Relaxed crystal structures

Hg4AsI5 (Cmce), relaxed in r2SCAN+rVV10:
{"group": "Cmce", "cell": {"a": 11.957, "b": 12.148, "c": 19.918}, "sites": [["Hg", "8f", 0, 0.0564, 0.1703], ["Hg", "8f", 0, 0.2324, 0.3285], ["Hg", "16g", 0.1647, 0.1045, 0.6724], ["As", "8f", 0, 0.105, 0.7508], ["I", "8e", 0.25, 0.1426, 0.25], ["I", "8f", 0, 0.0715, 0.4192], ["I", "8f", 0, 0.2168, 0.0795], ["I", "16g", 0.178, 0.111, 0.9217]]}

Hg3AsS4Cl (P63mc), relaxed in r2SCAN+rVV10:
{"group": "P6_3mc", "cell": {"a": 7.485, "c": 8.942}, "sites": [["Hg", "6c", 0.5038, 0.4962, 0.25], ["As", "2a", 0, 0, 0.2708], ["S", "6c", 0.1483, 0.8517, 0.1329], ["S", "2b", "1/3", "2/3", 0.8912], ["Cl", "2b", "1/3", "2/3", 0.4681]]}

HgAs2 (C2/m), relaxed in rev-vdW-DF2:
{"group": "C2/m", "cell": {"a": 11.508, "b": 3.62, "c": 5.178, "beta": 136.42}, "sites": [["Hg", "2a", 0, 0, 0], ["As", "4i", 0.2889, 0, 0.2151]]}

HgAsP (R3), relaxed in r2SCAN+rVV10:
{"group": "R3", "cell": {"a": 8.607, "c": 11.108}, "sites": [["Hg", "9b", 0.4925, -0.0027, 0.001], ["P", "9b", 0.224, 0.0029, 0.0657], ["As", "9b", 0.7771, -0.0037, 0.9404]]}

HgAs2 (C2/m), relaxed in r2SCAN+rVV10:
{"group": "C2/m", "cell": {"a": 11.419, "b": 3.592, "c": 5.068, "beta": 135.54}, "sites": [["Hg", "2a", 0, 0, 0], ["As", "4i", 0.284, 0, 0.2103]]}

Hg3SbAsS3 (P3), relaxed in r2SCAN+rVV10:
{"group": "P3", "cell": {"a": 7.515, "c": 4.253}, "sites": [["Hg", "3d", 0.5273, 0.5061, 0.5], ["Sb", "1a", 0, 0, 0.4855], ["S", "3d", 0.1569, 0.8282, 0.1938], ["As", "1c", "2/3", "1/3", 0.8531]]}

AgHg2AsS4 (Cm), relaxed in r2SCAN+rVV10:
{"group": "Cm", "cell": {"a": 12.606, "b": 7.426, "c": 4.008, "beta": 89.55}, "sites": [["Ag", "2a", 0.5, 0, 0.5], ["Hg", "4b", 0.7419, 0.2305, 0.5201], ["As", "2a", -0.0094, 0, 0.5076], ["S", "2a", 0.1521, 0, 0.2371], ["S", "4b", 0.9177, 0.2344, 0.225], ["S", "2a", 0.6571, 0, 0.8668]]}

Hg3AsS4F (P63mc), relaxed in r2SCAN:
{"group": "P6_3mc", "cell": {"a": 7.49, "c": 9.121}, "sites": [["Hg", "6c", 0.4984, 0.5016, 0.25], ["As", "2a", 0, 0, 0.2572], ["S", "6c", 0.1487, 0.8513, 0.1247], ["S", "2b", "1/3", "2/3", 0.8746], ["F", "2b", "1/3", "2/3", 0.3827]]}

Hg3AsS4Cl (R3m), relaxed in r2SCAN+rVV10:
{"group": "R3m", "cell": {"a": 7.418, "c": 14.893}, "sites": [["Hg", "9b", 0.5024, 0.4976, 0], ["As", "3a", 0, 0, -0.0015], ["S", "9b", 0.1534, 0.8466, 0.9213], ["S", "3a", 0, 0, 0.7476], ["Cl", "3a", 0, 0, 0.465]]}

Hg3AsSe4Cl (P63mc), relaxed in r2SCAN+rVV10:
{"group": "P6_3mc", "cell": {"a": 7.781, "c": 9.165}, "sites": [["Hg", "6c", 0.5016, 0.4984, 0.25], ["As", "2a", 0, 0, 0.2735], ["Se", "6c", 0.149, 0.851, 0.1262], ["Se", "2b", "1/3", "2/3", 0.8913], ["Cl", "2b", "1/3", "2/3", 0.4603]]}

Hg3AsSe4Cl (P63mc), relaxed in rev-vdW-DF2:
{"group": "P6_3mc", "cell": {"a": 7.851, "c": 9.16}, "sites": [["Hg", "6c", 0.5015, 0.4985, 0.25], ["As", "2a", 0, 0, 0.2747], ["Se", "6c", 0.1488, 0.8512, 0.1236], ["Se", "2b", "1/3", "2/3", 0.8943], ["Cl", "2b", "1/3", "2/3", 0.4595]]}

CuHg2AsS4 (Cm), relaxed in r2SCAN+rVV10:
{"group": "Cm", "cell": {"a": 12.503, "b": 7.22, "c": 3.98, "beta": 92.78}, "sites": [["Cu", "2a", 0.5, 0, 0.5], ["Hg", "4b", 0.7489, 0.2248, 0.5876], ["As", "2a", -0.0009, 0, 0.5694], ["S", "2a", 0.1513, 0, 0.2879], ["S", "4b", 0.9188, 0.2467, 0.2916], ["S", "2a", 0.6392, 0, 0.8754]]}

Hg3AsTe4Cl (P63mc), relaxed in r2SCAN+rVV10:
{"group": "P6_3mc", "cell": {"a": 8.315, "c": 9.469}, "sites": [["Hg", "6c", 0.4971, 0.5029, 0.25], ["As", "2a", 0, 0, 0.2843], ["Te", "6c", 0.1493, 0.8507, 0.1225], ["Te", "2b", "1/3", "2/3", 0.8851], ["Cl", "2b", "1/3", "2/3", 0.4491]]}

CuHg2AsSe4 (Cm), relaxed in r2SCAN:
{"group": "Cm", "cell": {"a": 13.201, "b": 7.578, "c": 4.282, "beta": 91.5}, "sites": [["Cu", "2a", 0.5, 0, 0.5], ["Hg", "4b", 0.7467, 0.2253, 0.5471], ["As", "2a", -0.0015, 0, 0.5567], ["Se", "2a", 0.1513, 0, 0.2651], ["Se", "4b", 0.9208, 0.2484, 0.2799], ["Se", "2a", 0.6418, 0, 0.8459]]}

CuHg2AsSe4 (Cm), relaxed in r2SCAN+rVV10:
{"group": "Cm", "cell": {"a": 13.041, "b": 7.532, "c": 4.127, "beta": 91.46}, "sites": [["Cu", "2a", 0, 0, 0], ["Hg", "4b", 0.2459, 0.2257, 0.0751], ["As", "2a", 0.4975, 0, 0.0635], ["Se", "2a", 0.1379, 0, 0.38], ["Se", "2a", 0.653, 0, 0.7662], ["Se", "4b", 0.4185, 0.248, 0.7749]]}

CuHg2AsSe4 (Cm), relaxed in r2SCAN+rVV10:
{"group": "Cm", "cell": {"a": 14.056, "b": 7.698, "c": 5.994, "beta": 140.05}, "sites": [["Cu", "2a", 0.505, 0, 0], ["Hg", "4b", 0.1997, 0.2382, -0.1104], ["As", "2a", 0.0067, 0, 0.0586], ["Se", "2a", 0.742, 0, 0.672], ["Se", "4b", 0.9703, 0.2403, 0.7323], ["Se", "2a", 0.3883, 0, 1.1412]]}

CuHg2AsSe4 (Cmc21), relaxed in r2SCAN+rVV10:
{"group": "Cmc2_1", "cell": {"a": 7.498, "b": 13.187, "c": 8.115}, "sites": [["Cu", "4a", 0, 0.8397, 0.25], ["Hg", "8b", 0.231, 0.0867, 0.2714], ["As", "4a", 0, 0.339, 0.2771], ["Se", "4a", 0, 0.9799, 0.4268], ["Se", "4a", 0, 0.4902, 0.1133], ["Se", "8b", 0.2484, 0.2637, 0.1308]]}
